Relaxed surfaces of Ti6C5O2Li (R-3m)

Miller indices refer to the conventional cell with roughly a = 3.0 Å, c = 104.0 Å. A slab's termination, or an adsorbate's site, needn't be the most stable one. Unless it was free, the lattice is the bulk crystal's, which may come from another functional.

A (0001) slab (20 C, 4 Li, 8 O and 24 Ti atoms), relaxed in r2SCAN with the first 42 atoms held:
56
Lattice="3.032 0 0 0 5.2516 0 0 0 49.3844" pbc="T T F"
Ti 0 1.751 12.248
Ti 1.516 4.376 12.248
C 1.516 0.875 13.526
C 0 3.501 13.526
Ti 0 0 14.7
Ti 1.516 2.626 14.7
O 0 1.751 15.865
O 1.516 4.376 15.865
Li 1.516 0.875 17.145
Li 0 3.501 17.145
O 0 0 18.451
O 1.516 2.626 18.451
Ti 0 1.751 19.606
Ti 1.516 4.376 19.606
C 1.516 0.875 20.781
C 0 3.501 20.781
Ti 0 0 22.092
Ti 1.516 2.626 22.092
C 0 1.751 23.313
C 1.516 4.376 23.313
Ti 1.516 0.875 24.577
Ti 0 3.501 24.577
C 0 0 25.827
C 1.516 2.626 25.827
Ti 0 1.751 27.079
Ti 1.516 4.376 27.079
C 1.516 0.875 28.336
C 0 3.501 28.336
Ti 0 0 29.59
Ti 1.516 2.626 29.59
C 0 1.751 30.844
C 1.516 4.376 30.844
Ti 1.516 0.875 32.1
Ti 0 3.501 32.1
C 0 0 33.353
C 1.516 2.626 33.353
Ti 0 1.751 34.602
Ti 1.516 4.376 34.602
C 1.516 0.875 35.867
C 0 3.501 35.867
Ti 0 0 37.088
Ti 1.516 2.626 37.088
Li 0 0.034 7.755
O 1.516 4.449 8.581
O 0 1.69 8.687
Ti 1.516 0.899 9.823
Ti 0 3.468 9.761
C 1.516 2.639 10.961
C 0 5.236 10.979
C 0 1.766 38.39
C 1.516 4.362 38.41
Ti 1.516 0.858 39.54
Ti 0 3.54 39.61
O 0 0.053 40.675
O 1.516 2.544 40.786
Li 0 1.708 41.612

A (0001) slab (10 C, 2 Li, 4 O and 12 Ti atoms), relaxed in r2SCAN with the first 20 atoms held:
28
Lattice="3.032 0 0 -1.516 2.6258 0 0 0 48.0782" pbc="T T F"
C 0 1.751 12.211
Ti 1.516 0.875 13.476
C 0 0 14.725
Ti 0 1.751 15.978
C 1.516 0.875 17.234
Ti 0 0 18.488
C 0 1.751 19.742
Ti 1.516 0.875 20.999
C 0 0 22.251
Ti 0 1.751 23.501
C 1.516 0.875 24.765
Ti 0 0 25.986
C 0 1.751 27.297
Ti 1.516 0.875 28.473
O 0 0 29.627
Li 0 1.751 30.933
O 1.516 0.875 32.213
Ti 0 0 33.378
C 0 1.751 34.552
Ti 1.516 0.875 35.831
O 0 0 7.5
Ti 0 1.751 8.391
C 1.516 0.875 9.704
Ti 0 0 10.957
C 0 0 37.121
Ti 0 1.751 38.236
O 1.516 0.875 39.574
Li 0 0 40.41
